Relaxed point defects in MoWTe4 (Pmmn)

Each is one defect in a periodic cell, named by the atoms that it adds and removes. Nearby atoms may have rearranged, and its site needn't be the most stable one. Unless it was free, the lattice is the bulk crystal's, which may come from another functional.

One W vacancy (Mo12Te48W11, charge -4), loosely relaxed in r2SCAN+rVV10:
71
Lattice="0 10.6389 -6.1428 0 -10.6389 -6.1428 -14.5413 0 0" pbc="T T T"
Mo -10.913 0.732 -10.781
W -3.632 -2.625 -10.724
W -3.636 0.855 -10.724
Te -5.47 -0.883 -9.718
Te -1.801 -0.876 -9.716
Te -5.434 2.658 -9.726
Te -1.841 2.659 -9.725
Te -12.746 -6.227 -8.687
Te -9.083 -6.235 -8.66
Te -12.698 -2.72 -8.73
Te -9.098 -2.736 -8.729
Te -9.11 0.799 -8.703
Te -12.61 4.504 -8.663
Te -9.138 4.509 -8.709
Te -12.553 0.858 -8.639
W -10.909 -4.482 -7.671
Mo -3.634 -4.44 -7.679
W -10.888 -1.026 -7.685
Mo -3.638 -0.868 -7.706
Mo -3.637 2.66 -7.673
Mo -3.636 6.184 -7.71
W -10.898 6.345 -7.685
Te -1.833 0.892 -6.653
Te -1.83 4.425 -6.653
Te -1.854 7.971 -6.651
Te -5.426 -9.748 -6.646
Te -1.846 -9.748 -6.643
Te -5.425 -6.211 -6.648
Te -1.847 -6.212 -6.643
Te -5.416 -2.657 -6.648
Te -1.854 -2.654 -6.649
Te -5.44 0.895 -6.649
Te -5.442 4.423 -6.65
Te -5.413 7.973 -6.649
Te -9.44 2.653 -5.846
Te -12.747 -4.381 -5.65
Te -12.682 -0.868 -5.654
Te -12.57 2.653 -5.733
Te -12.687 6.197 -5.654
Te -9.109 6.184 -5.651
Te -12.739 9.711 -5.656
Te -9.076 -4.39 -5.647
Te -9.106 -0.861 -5.644
Te -9.075 9.717 -5.647
Te -12.642 -7.976 -5.55
Te -9.207 -7.973 -5.544
W -3.638 -6.176 -4.579
Mo -10.917 -6.043 -4.638
W -3.636 -2.708 -4.581
Mo -10.9 -2.639 -4.642
W -3.632 0.921 -4.602
W -3.633 4.397 -4.601
Mo -10.899 7.965 -4.642
Mo -10.899 0.82 -4.478
Mo -10.905 4.502 -4.495
Te -5.477 -4.444 -3.573
Te -1.797 -4.449 -3.574
Te -5.414 -0.886 -3.594
Te -1.853 -0.891 -3.593
Te -5.467 2.659 -3.594
Te -1.804 2.659 -3.588
Te -5.416 6.201 -3.593
Te -1.848 6.204 -3.591
Te -12.696 -2.585 -2.586
Te -9.103 -2.583 -2.584
Te -12.754 0.916 -2.545
Te -9.07 0.926 -2.51
W -10.926 2.66 -1.551
Mo -3.638 2.658 -1.567
Mo -3.634 -0.88 -1.535
W -10.904 -0.819 -1.531

One W vacancy (Mo12Te48W11, charge -2, atomic moments summing to 1.8 μB), relaxed in r2SCAN+rVV10:
71
Lattice="0 10.6389 -6.1428 0 -10.6389 -6.1428 -14.5413 0 0" pbc="T T T"
Mo -10.906 -2.644 -10.755
W -3.635 -2.652 -10.73
Mo -10.908 0.755 -10.743
W -3.636 0.881 -10.733
Te -5.429 -4.431 -9.721
Te -1.839 -4.43 -9.719
Te -5.441 -0.882 -9.715
Te -1.829 -0.88 -9.718
Te -5.435 2.662 -9.711
Te -1.837 2.662 -9.714
Te -12.781 -6.242 -8.68
Te -9.032 -6.244 -8.679
Te -12.728 -2.719 -8.738
Te -9.083 -2.716 -8.736
Te -12.666 4.541 -8.709
Te -9.137 4.545 -8.713
Te -12.591 0.836 -8.614
Te -9.223 0.841 -8.617
W -10.905 -4.475 -7.754
W -10.902 6.373 -7.788
Mo -3.636 -7.979 -7.668
Mo -3.635 -4.436 -7.67
Mo -3.634 -0.874 -7.676
Mo -3.634 2.66 -7.661
Mo -3.633 6.196 -7.682
W -10.908 -1.062 -7.627
Te -5.432 -9.749 -6.639
Te -1.84 -9.747 -6.638
Te -5.429 -6.205 -6.636
Te -1.842 -6.206 -6.635
Te -5.422 -2.656 -6.644
Te -1.846 -2.656 -6.644
Te -5.436 0.891 -6.645
Te -1.832 0.891 -6.645
Te -5.437 4.432 -6.645
Te -1.829 4.432 -6.645
Te -5.423 7.975 -6.644
Te -1.845 7.976 -6.644
Te -12.46 2.625 -5.86
Te -9.364 2.622 -5.864
Te -12.701 -4.386 -5.676
Te -9.11 -4.386 -5.673
Te -12.636 6.169 -5.676
Te -9.173 6.168 -5.674
Te -12.644 -7.987 -5.563
Te -9.171 -7.987 -5.563
Te -12.734 -0.9 -5.635
Te -9.08 -0.898 -5.637
Te -12.736 9.725 -5.637
Te -9.078 9.726 -5.636
W -3.637 -6.192 -4.583
Mo -10.907 -6.084 -4.643
W -3.635 -2.67 -4.587
Mo -10.906 -2.61 -4.614
Mo -10.907 0.773 -4.55
W -3.633 0.886 -4.604
W -3.633 4.437 -4.602
Mo -10.907 4.413 -4.449
Te -5.447 -4.432 -3.57
Te -1.822 -4.434 -3.575
Te -5.425 -0.885 -3.576
Te -1.843 -0.887 -3.575
Te -5.428 2.661 -3.583
Te -1.84 2.662 -3.579
Te -12.735 -2.564 -2.59
Te -9.075 -2.56 -2.59
Te -12.718 0.924 -2.549
Te -9.097 0.925 -2.549
W -10.907 2.688 -1.551
Mo -3.635 -0.88 -1.523
W -10.907 -0.838 -1.522

One W vacancy (Mo12Te48W11, charge -3, atomic moments summing to 0.9 μB), relaxed in r2SCAN+rVV10:
71
Lattice="0 10.6389 -6.1428 0 -10.6389 -6.1428 -14.5413 0 0" pbc="T T T"
Mo -10.908 0.704 -10.773
W -3.637 -2.645 -10.724
W -3.637 0.868 -10.728
Te -5.429 -4.432 -9.72
Te -1.84 -4.429 -9.718
Te -5.455 -0.883 -9.713
Te -1.818 -0.881 -9.718
Te -5.434 2.66 -9.713
Te -1.838 2.66 -9.716
Te -12.712 -2.725 -8.736
Te -9.102 -2.719 -8.735
Te -12.615 0.827 -8.654
Te -9.2 0.838 -8.657
Te -12.616 4.498 -8.665
Te -9.161 4.51 -8.684
Mo -3.636 -7.98 -7.67
W -10.906 -4.483 -7.704
Mo -3.636 -4.439 -7.669
W -10.911 -1.039 -7.662
Mo -3.634 -0.87 -7.688
Mo -3.633 2.66 -7.66
Mo -3.633 6.191 -7.689
W -10.904 6.356 -7.672
Te -5.433 -9.75 -6.637
Te -1.84 -9.749 -6.635
Te -5.432 -6.207 -6.636
Te -1.841 -6.207 -6.635
Te -5.42 -2.654 -6.643
Te -1.85 -2.655 -6.643
Te -5.437 0.891 -6.645
Te -1.828 0.889 -6.646
Te -5.438 4.43 -6.645
Te -1.828 4.431 -6.645
Te -5.42 7.975 -6.645
Te -1.85 7.976 -6.643
Te -12.426 2.646 -5.864
Te -9.431 2.651 -5.883
Te -12.733 -4.386 -5.662
Te -9.075 -4.382 -5.667
Te -12.742 9.708 -5.667
Te -9.071 9.708 -5.665
Te -12.709 -0.885 -5.64
Te -9.106 -0.878 -5.645
Te -12.7 6.201 -5.647
Te -9.108 6.201 -5.647
Te -12.611 -7.976 -5.547
Te -9.2 -7.978 -5.548
W -3.637 -6.187 -4.583
Mo -10.902 -6.027 -4.629
W -3.635 -2.677 -4.579
Mo -10.904 -2.637 -4.639
W -3.632 0.882 -4.603
W -3.632 4.436 -4.602
Mo -10.906 7.968 -4.641
Mo -10.909 0.797 -4.499
Mo -10.904 4.511 -4.51
Te -5.455 -4.436 -3.57
Te -1.815 -4.439 -3.573
Te -5.428 -0.888 -3.577
Te -1.84 -0.891 -3.575
Te -5.429 2.66 -3.585
Te -1.838 2.66 -3.58
Te -12.706 -2.592 -2.589
Te -9.102 -2.591 -2.589
Te -12.743 4.397 -2.553
Te -12.75 0.926 -2.545
Te -9.064 0.927 -2.545
Te -9.069 4.399 -2.547
W -10.905 -0.822 -1.556
W -10.907 2.661 -1.565
Mo -3.635 -0.879 -1.526

One W vacancy (Mo12Te48W11, charge -1, atomic moments summing to 0.9 μB), loosely relaxed in r2SCAN+rVV10:
71
Lattice="0 10.6389 -6.1428 0 -10.6389 -6.1428 -14.5413 0 0" pbc="T T T"
W -3.636 -2.656 -10.738
Mo -10.913 0.748 -10.709
W -3.636 0.885 -10.739
Te -5.427 -4.434 -9.719
Te -1.843 -4.433 -9.72
Te -5.436 -0.883 -9.719
Te -1.836 -0.883 -9.724
Te -5.434 2.661 -9.715
Te -1.836 2.66 -9.716
Te -12.726 -2.709 -8.717
Te -9.091 -2.7 -8.716
Te -12.633 4.522 -8.668
Te -9.122 4.558 -8.682
Te -12.637 0.804 -8.616
Te -9.227 0.846 -8.6
Mo -3.637 -7.98 -7.672
W -10.906 -4.46 -7.729
Mo -3.634 -4.438 -7.668
Mo -3.633 -0.88 -7.678
Mo -3.634 2.66 -7.665
Mo -3.633 6.198 -7.679
W -10.914 -1.041 -7.587
W -10.897 6.35 -7.643
Te -5.433 -9.749 -6.644
Te -1.84 -9.747 -6.643
Te -5.431 -6.208 -6.642
Te -1.838 -6.21 -6.643
Te -5.422 -2.658 -6.647
Te -1.843 -2.659 -6.648
Te -5.432 0.887 -6.648
Te -1.836 0.888 -6.647
Te -5.434 4.432 -6.647
Te -1.834 4.431 -6.647
Te -5.425 7.975 -6.649
Te -1.845 7.976 -6.648
Te -12.548 2.624 -5.906
Te -9.271 2.633 -5.908
Te -12.708 -4.399 -5.663
Te -9.097 -4.396 -5.669
Te -12.748 -0.907 -5.609
Te -9.07 -0.9 -5.616
Te -12.707 6.205 -5.634
Te -9.102 6.21 -5.625
Te -12.732 9.727 -5.644
Te -9.087 9.731 -5.64
Te -12.631 -7.973 -5.549
Te -9.181 -7.977 -5.549
W -3.634 -6.202 -4.594
Mo -10.9 -6.062 -4.584
W -3.631 -2.665 -4.595
Mo -10.904 -2.632 -4.623
Mo -10.913 0.807 -4.625
W -3.634 0.885 -4.604
Mo -10.905 4.44 -4.617
W -3.634 4.434 -4.604
Mo -10.909 7.975 -4.614
Te -5.434 -4.433 -3.578
Te -1.83 -4.437 -3.579
Te -5.425 -0.887 -3.577
Te -1.843 -0.886 -3.575
Te -5.43 2.66 -3.584
Te -1.84 2.66 -3.582
Te -12.707 -2.596 -2.571
Te -9.099 -2.586 -2.571
Te -12.711 0.928 -2.576
Te -9.105 0.929 -2.584
Te -12.725 4.396 -2.587
Te -9.088 4.397 -2.586
W -10.906 2.672 -1.554
Mo -3.635 -0.882 -1.524
W -10.907 -0.839 -1.534

One Mo vacancy (Mo11Te48W12, charge -4, atomic moments summing to 1.7 μB), relaxed in r2SCAN+rVV10:
71
Lattice="0 10.6389 -6.1428 0 -10.6389 -6.1428 -14.5413 0 0" pbc="T T T"
W -3.63 0.887 -10.752
Te -5.415 -4.426 -9.724
Te -1.847 -4.428 -9.726
Te -5.426 -0.883 -9.722
Te -1.832 -0.885 -9.727
Te -5.43 2.653 -9.722
Te -1.831 2.656 -9.724
Te -9.318 0.88 -8.792
Te -12.701 -2.628 -8.734
Te -9.131 -2.602 -8.73
Te -12.655 4.375 -8.745
Te -9.145 4.366 -8.722
Te -12.762 0.879 -8.603
Mo -3.632 -7.965 -7.65
W -10.879 -7.766 -7.729
Mo -3.63 -4.459 -7.656
W -10.902 -4.414 -7.749
Mo -3.628 -0.856 -7.661
Mo -3.63 2.626 -7.663
W -10.901 6.207 -7.744
Mo -3.635 6.234 -7.655
W -10.938 -0.92 -7.574
W -10.923 2.642 -7.541
Te -5.421 -2.657 -6.657
Te -1.841 -2.659 -6.653
Te -5.463 0.885 -6.66
Te -1.8 0.886 -6.657
Te -5.422 4.428 -6.657
Te -1.843 4.431 -6.658
Te -5.441 -9.754 -6.646
Te -1.821 -9.754 -6.649
Te -5.457 -6.214 -6.645
Te -1.803 -6.218 -6.646
Te -5.464 7.989 -6.642
Te -1.798 7.988 -6.648
Te -9.071 -7.92 -5.69
Te -12.691 -4.406 -5.681
Te -9.099 -4.386 -5.69
Te -12.695 6.177 -5.682
Te -9.116 6.188 -5.677
Te -9.129 9.735 -5.658
Te -12.588 -8.003 -5.631
Te -12.743 -0.884 -5.576
Te -9.088 -0.876 -5.607
Te -9.072 2.649 -5.588
Te -12.751 2.653 -5.573
Te -12.636 9.753 -5.636
Mo -10.883 -6.122 -4.67
W -3.632 -6.219 -4.628
W -3.634 -2.657 -4.603
Mo -10.902 -2.634 -4.597
Mo -10.91 0.891 -4.633
W -3.639 0.885 -4.635
Mo -10.903 4.411 -4.614
W -3.633 4.43 -4.606
Mo -10.914 7.907 -4.625
W -3.63 7.988 -4.636
Te -5.418 -4.441 -3.58
Te -1.849 -4.439 -3.579
Te -5.422 -0.881 -3.573
Te -1.848 -0.879 -3.574
Te -5.421 2.654 -3.575
Te -1.848 2.651 -3.576
Te -12.765 -2.724 -2.605
Te -9.035 -2.728 -2.611
Te -12.751 4.492 -2.601
Te -9.041 4.514 -2.621
Te -12.578 0.888 -2.461
Te -9.209 0.882 -2.478
W -10.893 -1.107 -1.582
Mo -3.633 -0.905 -1.505

One Mo vacancy (Mo11Te48W12, charge -2, atomic moments summing to 1.5 μB), relaxed in r2SCAN+rVV10:
71
Lattice="0 10.6389 -6.1428 0 -10.6389 -6.1428 -14.5413 0 0" pbc="T T T"
Te -9.238 -0.872 -11.734
Mo -10.932 -2.733 -10.702
W -3.632 0.886 -10.743
Te -5.416 -4.428 -9.72
Te -1.845 -4.43 -9.725
Te -5.429 -0.885 -9.722
Te -1.835 -0.885 -9.721
Te -5.432 2.657 -9.721
Te -1.835 2.658 -9.72
Te -12.597 0.859 -8.779
Te -9.246 0.874 -8.807
Te -12.744 -2.661 -8.707
Te -9.087 -2.643 -8.728
Te -12.699 4.405 -8.733
Te -9.09 4.415 -8.708
W -10.901 -4.415 -7.768
W -10.909 6.208 -7.764
Mo -3.632 -7.972 -7.659
W -10.892 -7.761 -7.664
Mo -3.626 -4.442 -7.66
Mo -3.632 -0.882 -7.669
Mo -3.634 2.655 -7.668
Mo -3.64 6.212 -7.661
W -10.917 -0.974 -7.634
W -10.901 2.699 -7.629
Te -5.434 0.886 -6.651
Te -1.831 0.887 -6.651
Te -1.827 7.98 -6.651
Te -5.437 -9.752 -6.643
Te -1.829 -9.752 -6.644
Te -5.44 -6.207 -6.65
Te -1.817 -6.213 -6.648
Te -5.425 -2.661 -6.648
Te -1.837 -2.658 -6.644
Te -5.431 4.431 -6.646
Te -1.841 4.433 -6.649
Te -5.446 7.985 -6.644
Te -9.04 -7.857 -5.67
Te -12.661 -4.408 -5.668
Te -9.126 -4.38 -5.676
Te -12.683 6.164 -5.675
Te -9.148 6.186 -5.669
Te -12.584 -7.978 -5.617
Te -12.734 -0.871 -5.623
Te -9.083 -0.867 -5.637
Te -12.735 2.635 -5.636
Te -9.075 2.636 -5.63
Te -12.731 9.657 -5.634
Mo -10.906 0.887 -4.659
W -3.633 -6.217 -4.618
Mo -10.873 -6.134 -4.592
W -3.634 -2.655 -4.6
Mo -10.906 -2.596 -4.597
W -3.634 0.886 -4.606
Mo -10.904 4.375 -4.623
W -3.634 4.427 -4.601
W -3.632 7.989 -4.616
Te -5.421 -4.439 -3.583
Te -1.85 -4.438 -3.579
Te -5.427 -0.882 -3.571
Te -1.841 -0.882 -3.571
Te -5.427 2.656 -3.57
Te -1.84 2.655 -3.572
Te -12.77 -2.71 -2.61
Te -9.052 -2.701 -2.603
Te -12.742 4.477 -2.612
Te -9.052 4.489 -2.621
Te -12.579 0.89 -2.456
Te -9.229 0.883 -2.457
W -10.913 -1.11 -1.518
Mo -3.634 -0.892 -1.517

One Mo vacancy (Mo11Te48W12, charge -3, atomic moments summing to 2.4 μB), relaxed in r2SCAN+rVV10:
71
Lattice="0 10.6389 -6.1428 0 -10.6389 -6.1428 -14.5413 0 0" pbc="T T T"
Te -12.657 -0.913 -11.751
Te -9.233 -0.863 -11.729
W -3.633 0.886 -10.745
Te -5.416 -4.428 -9.722
Te -1.848 -4.429 -9.724
Te -5.433 -0.883 -9.724
Te -1.832 -0.883 -9.724
Te -5.434 2.657 -9.724
Te -1.833 2.658 -9.724
Te -9.245 0.858 -8.776
Te -12.732 -2.662 -8.719
Te -9.093 -2.649 -8.73
Te -12.593 0.849 -8.744
Te -12.628 4.363 -8.744
Te -9.168 4.368 -8.73
Mo -3.634 -7.962 -7.652
W -10.892 -7.795 -7.727
Mo -3.631 -4.451 -7.655
W -10.903 -4.401 -7.733
Mo -3.632 -0.875 -7.673
Mo -3.634 2.652 -7.668
W -10.906 6.229 -7.727
Mo -3.638 6.215 -7.658
W -10.915 -0.99 -7.618
W -10.904 2.605 -7.522
Te -5.424 -2.657 -6.652
Te -5.44 0.887 -6.653
Te -1.825 0.888 -6.655
Te -5.433 4.43 -6.652
Te -1.838 4.433 -6.653
Te -5.439 -9.75 -6.644
Te -1.827 -9.749 -6.646
Te -5.456 -6.21 -6.646
Te -1.807 -6.213 -6.647
Te -1.841 -2.658 -6.649
Te -5.449 7.987 -6.644
Te -1.821 7.985 -6.649
Te -12.627 -7.952 -5.652
Te -9.081 -7.889 -5.681
Te -12.709 -4.383 -5.677
Te -9.087 -4.362 -5.683
Te -12.705 6.177 -5.68
Te -9.118 6.192 -5.673
Te -12.717 -0.877 -5.606
Te -9.097 -0.873 -5.619
Te -12.766 2.64 -5.592
Te -9.044 2.64 -5.589
Mo -10.886 -6.086 -4.71
Mo -10.905 4.402 -4.653
W -3.633 -6.219 -4.628
W -3.634 -2.653 -4.602
Mo -10.904 -2.627 -4.584
Mo -10.905 0.907 -4.638
W -3.633 0.884 -4.612
W -3.634 4.428 -4.608
Mo -10.921 7.881 -4.574
W -3.632 7.993 -4.618
Te -5.42 -4.44 -3.582
Te -1.851 -4.44 -3.58
Te -5.428 -0.882 -3.573
Te -1.84 -0.882 -3.572
Te -5.423 2.657 -3.572
Te -1.844 2.657 -3.571
Te -12.768 -2.71 -2.594
Te -9.045 -2.706 -2.586
Te -12.73 4.488 -2.614
Te -9.069 4.498 -2.62
Te -12.6 0.887 -2.476
Te -9.204 0.879 -2.479
W -10.91 -1.079 -1.558
Mo -3.634 -0.895 -1.517

One Mo vacancy (Mo11Te48W12, charge -5, atomic moments summing to 0.8 μB), relaxed in r2SCAN+rVV10:
71
Lattice="0 10.6389 -6.1428 0 -10.6389 -6.1428 -14.5413 0 0" pbc="T T T"
Te -9.19 -0.895 -11.756
W -3.632 0.888 -10.763
Te -5.416 -4.427 -9.724
Te -1.853 -4.428 -9.724
Te -5.421 -0.885 -9.724
Te -1.846 -0.888 -9.726
Te -5.427 2.653 -9.723
Te -1.841 2.656 -9.724
Te -12.705 -2.641 -8.729
Te -9.121 -2.628 -8.733
Te -12.614 0.882 -8.704
Te -9.238 0.884 -8.746
Te -12.695 4.409 -8.737
Te -9.115 4.408 -8.726
W -10.905 -4.428 -7.757
W -10.908 6.208 -7.758
W -10.883 -7.759 -7.708
Mo -3.635 -4.493 -7.65
Mo -3.633 -7.959 -7.632
W -10.918 -0.959 -7.569
Mo -3.633 -0.807 -7.644
Mo -3.634 2.584 -7.649
W -10.91 2.729 -7.575
Mo -3.642 6.263 -7.647
Te -1.816 -9.755 -6.651
Te -5.412 -2.653 -6.669
Te -1.858 -2.657 -6.667
Te -5.51 0.888 -6.663
Te -1.755 0.888 -6.671
Te -5.416 4.424 -6.665
Te -1.859 4.429 -6.668
Te -5.448 -9.755 -6.649
Te -5.482 -6.225 -6.642
Te -1.786 -6.223 -6.644
Te -5.49 7.998 -6.641
Te -1.783 7.991 -6.648
Te -12.68 -4.398 -5.674
Te -9.123 -4.385 -5.678
Te -12.69 6.16 -5.677
Te -9.13 6.169 -5.677
Te -12.596 -7.988 -5.61
Te -9.131 -7.94 -5.633
Te -12.743 -0.877 -5.596
Te -9.071 -0.877 -5.614
Te -12.733 2.648 -5.6
Te -9.077 2.651 -5.609
Te -12.653 9.73 -5.623
Mo -10.902 0.882 -4.656
W -3.63 0.883 -4.684
W -3.633 7.98 -4.657
W -3.634 -6.217 -4.649
Mo -10.894 -6.114 -4.618
W -3.635 -2.658 -4.606
Mo -10.904 -2.605 -4.597
Mo -10.904 4.387 -4.594
W -3.636 4.433 -4.607
Mo -10.915 7.884 -4.616
Te -5.415 -4.441 -3.582
Te -1.858 -4.44 -3.578
Te -5.409 -0.872 -3.577
Te -1.857 -0.875 -3.576
Te -5.407 2.643 -3.579
Te -1.86 2.646 -3.579
Te -12.768 -2.709 -2.606
Te -9.038 -2.714 -2.605
Te -12.761 4.478 -2.596
Te -9.034 4.497 -2.608
Te -12.567 0.89 -2.463
Te -9.219 0.882 -2.475
W -10.897 -1.112 -1.569
Mo -3.633 -0.914 -1.488

One Mo vacancy (Mo11Te48W12, charge -1, atomic moments summing to 0.9 μB), loosely relaxed in r2SCAN+rVV10:
71
Lattice="0 10.6389 -6.1428 0 -10.6389 -6.1428 -14.5413 0 0" pbc="T T T"
Te -12.648 -0.97 -11.715
Te -9.252 -0.901 -11.684
W -3.632 -2.652 -10.751
W -3.632 0.886 -10.739
Te -5.417 -4.431 -9.719
Te -1.845 -4.432 -9.723
Te -5.428 -0.885 -9.719
Te -1.837 -0.885 -9.718
Te -5.43 2.657 -9.719
Te -1.834 2.657 -9.718
Te -12.515 0.844 -8.906
Te -9.306 0.863 -8.912
Te -12.756 -2.685 -8.701
Te -9.064 -2.672 -8.712
Te -12.705 4.421 -8.722
Te -9.097 4.426 -8.708
Mo -3.632 -7.975 -7.66
W -10.895 -7.797 -7.655
W -10.901 -4.41 -7.739
Mo -3.628 -4.437 -7.661
W -10.916 -1.01 -7.663
Mo -3.632 -0.889 -7.669
Mo -3.632 2.661 -7.67
W -10.908 6.21 -7.732
Mo -3.635 6.209 -7.661
W -10.903 2.7 -7.648
Te -5.429 0.886 -6.651
Te -5.435 -9.752 -6.64
Te -1.832 -9.752 -6.641
Te -5.434 -6.206 -6.647
Te -1.825 -6.211 -6.648
Te -5.426 -2.661 -6.644
Te -1.837 -2.659 -6.641
Te -1.837 0.887 -6.649
Te -5.428 4.432 -6.644
Te -1.839 4.432 -6.645
Te -5.438 7.983 -6.643
Te -1.832 7.983 -6.648
Te -12.685 -4.376 -5.661
Te -9.113 -4.363 -5.664
Te -9.086 -0.857 -5.66
Te -12.744 2.621 -5.658
Te -9.069 2.623 -5.654
Te -12.703 6.154 -5.669
Te -9.119 6.165 -5.665
Te -12.628 -7.908 -5.614
Te -9.085 -7.845 -5.643
Te -12.729 -0.861 -5.646
Mo -10.905 0.892 -4.665
Mo -10.907 4.375 -4.656
W -3.631 -6.217 -4.611
Mo -10.891 -6.085 -4.592
W -3.634 -2.655 -4.598
Mo -10.905 -2.591 -4.596
W -3.635 0.885 -4.6
W -3.633 4.425 -4.599
Mo -10.917 7.844 -4.532
Te -5.42 -4.438 -3.579
Te -1.847 -4.437 -3.578
Te -5.429 -0.884 -3.571
Te -1.84 -0.882 -3.571
Te -5.428 2.656 -3.569
Te -1.839 2.655 -3.571
Te -12.757 -2.693 -2.59
Te -9.062 -2.688 -2.582
Te -12.721 4.469 -2.606
Te -9.078 4.476 -2.616
Te -12.596 0.89 -2.471
Te -9.212 0.887 -2.472
W -10.913 -1.071 -1.505
Mo -3.634 -0.889 -1.519

One interstitial Te atom (Mo12Te49W12, charge -2), relaxed in r2SCAN+rVV10:
73
Lattice="0 10.6389 -6.1428 0 -10.6389 -6.1428 -14.5413 0 0" pbc="T T T"
Te -9.22 -0.912 -11.737
Mo -11.132 0.697 -10.658
W -3.399 0.851 -10.553
Te -1.833 -4.457 -9.698
Te -5.21 -4.441 -9.691
Te -1.653 -0.972 -9.673
Te -5.323 -0.887 -9.742
Te -5.28 2.625 -9.684
Te -1.642 2.676 -9.672
Te -12.897 -6.155 -8.715
Te -9.199 -6.229 -8.653
Te -12.713 -2.656 -8.671
Te -9.327 -2.671 -8.682
Te -9.201 0.904 -8.734
Te -9.184 4.447 -8.692
Te -12.893 0.895 -8.643
Te -12.896 4.459 -8.634
W -11.035 2.676 -7.776
Mo -3.407 -7.737 -7.699
Mo -3.527 -0.987 -7.699
Mo -3.485 2.698 -7.663
W -11.032 -4.536 -7.57
W -11.012 -0.772 -7.618
W -11.011 6.107 -7.595
Mo -3.487 -4.432 -7.507
Mo -3.531 6.179 -7.488
Te -5.353 -6.189 -6.644
Te -1.579 -6.147 -6.595
Te -5.369 -2.679 -6.632
Te -1.686 -2.651 -6.616
Te -1.783 0.841 -6.645
Te -5.257 0.859 -6.643
Te -5.364 4.373 -6.616
Te -1.693 4.398 -6.595
Te -5.417 7.923 -6.632
Te -1.58 7.851 -6.601
Te -7.239 -8.93 -6.141
Te -12.812 -7.949 -5.599
Te -9.719 -7.924 -5.567
Te -12.925 -4.353 -5.631
Te -9.158 -4.42 -5.601
Te -12.854 -0.881 -5.642
Te -9.171 -0.855 -5.624
Te -12.729 2.681 -5.624
Te -9.314 2.663 -5.629
Te -12.859 6.179 -5.617
Te -9.169 6.211 -5.598
Te -12.929 9.696 -5.641
W -3.492 -6.33 -4.675
Mo -11.008 -2.651 -4.734
Mo -11.059 7.955 -4.708
W -3.506 8.049 -4.693
W -3.529 -2.585 -4.642
Mo -11.057 0.803 -4.575
W -3.508 0.851 -4.552
W -3.528 4.309 -4.622
Mo -11.12 -5.948 -4.494
Mo -11.011 4.528 -4.534
Te -5.211 -4.477 -3.558
Te -5.338 -0.909 -3.555
Te -1.669 -0.916 -3.605
Te -1.672 2.618 -3.605
Te -1.845 -4.448 -3.536
Te -5.319 2.612 -3.52
Te -12.704 -2.667 -2.555
Te -12.903 0.854 -2.577
Te -9.244 0.902 -2.571
Te -9.323 -2.641 -2.535
W -11.131 2.671 -1.699
Mo -3.424 -1.247 -1.576
W -11.045 -0.779 -1.448
Te -4.758 0.809 -0.575
Te -1.734 0.835 -0.53

One interstitial W atom (Mo12Te48W13, charge +4, atomic moments summing to 1.8 μB), relaxed in r2SCAN+rVV10:
73
Lattice="0 10.6389 -6.1428 0 -10.6389 -6.1428 -14.5413 0 0" pbc="T T T"
Te -12.57 -0.867 -11.765
W -7.281 0.887 -10.756
W -3.782 0.892 -10.764
Mo -10.805 -2.667 -10.72
Mo -10.737 0.883 -10.744
Te -5.519 -0.932 -9.699
Te -1.97 -0.868 -9.739
Te -1.964 2.642 -9.737
Te -5.526 2.707 -9.694
Te -12.631 -2.667 -8.698
Te -9.014 -2.699 -8.681
Te -12.574 0.887 -8.724
Te -12.635 4.439 -8.696
Te -9.011 4.472 -8.682
Te -9.004 0.888 -8.63
Mo -3.732 -7.955 -7.656
W -10.836 -4.446 -7.67
Mo -3.702 -4.417 -7.686
W -10.807 -0.916 -7.692
W -10.808 2.694 -7.691
W -10.836 6.217 -7.671
Mo -3.703 6.193 -7.685
Mo -3.733 -0.857 -7.645
Mo -3.734 2.63 -7.649
Te -5.525 -6.167 -6.676
Te -1.904 -6.2 -6.662
Te -1.901 -2.641 -6.659
Te -1.903 4.413 -6.662
Te -5.528 7.94 -6.676
Te -1.902 7.972 -6.661
Te -1.949 -9.752 -6.634
Te -5.499 -2.665 -6.631
Te -5.537 0.886 -6.607
Te -1.899 0.889 -6.646
Te -5.497 4.439 -6.63
Te -9.014 -7.924 -5.666
Te -12.636 -0.887 -5.656
Te -12.638 2.662 -5.656
Te -9.008 9.693 -5.667
Te -12.564 -7.999 -5.623
Te -12.638 -4.448 -5.622
Te -9.039 -4.409 -5.628
Te -9.041 -0.904 -5.618
Te -9.043 2.678 -5.617
Te -12.638 6.226 -5.622
Te -9.041 6.184 -5.629
Mo -10.806 -6.193 -4.574
W -3.727 -6.201 -4.644
Mo -10.849 -2.661 -4.613
W -3.69 -2.664 -4.608
Mo -10.832 0.887 -4.624
W -3.707 0.888 -4.597
Mo -10.85 4.436 -4.61
W -3.69 4.436 -4.605
W -3.726 7.967 -4.648
Te -1.903 -4.451 -3.597
Te -5.494 -4.417 -3.591
Te -5.491 -0.905 -3.597
Te -1.91 -0.887 -3.563
Te -5.492 2.677 -3.593
Te -1.906 2.66 -3.56
Te -5.495 6.192 -3.591
Te -1.901 6.225 -3.597
Te -9.045 -2.665 -2.584
Te -12.634 -2.642 -2.552
Te -12.64 0.887 -2.571
Te -9.008 0.886 -2.606
Te -9.043 4.438 -2.581
Te -12.637 4.415 -2.55
W -10.811 -0.856 -1.568
W -10.811 2.631 -1.572
Mo -3.732 -0.913 -1.514
Te -5.543 0.886 -0.575
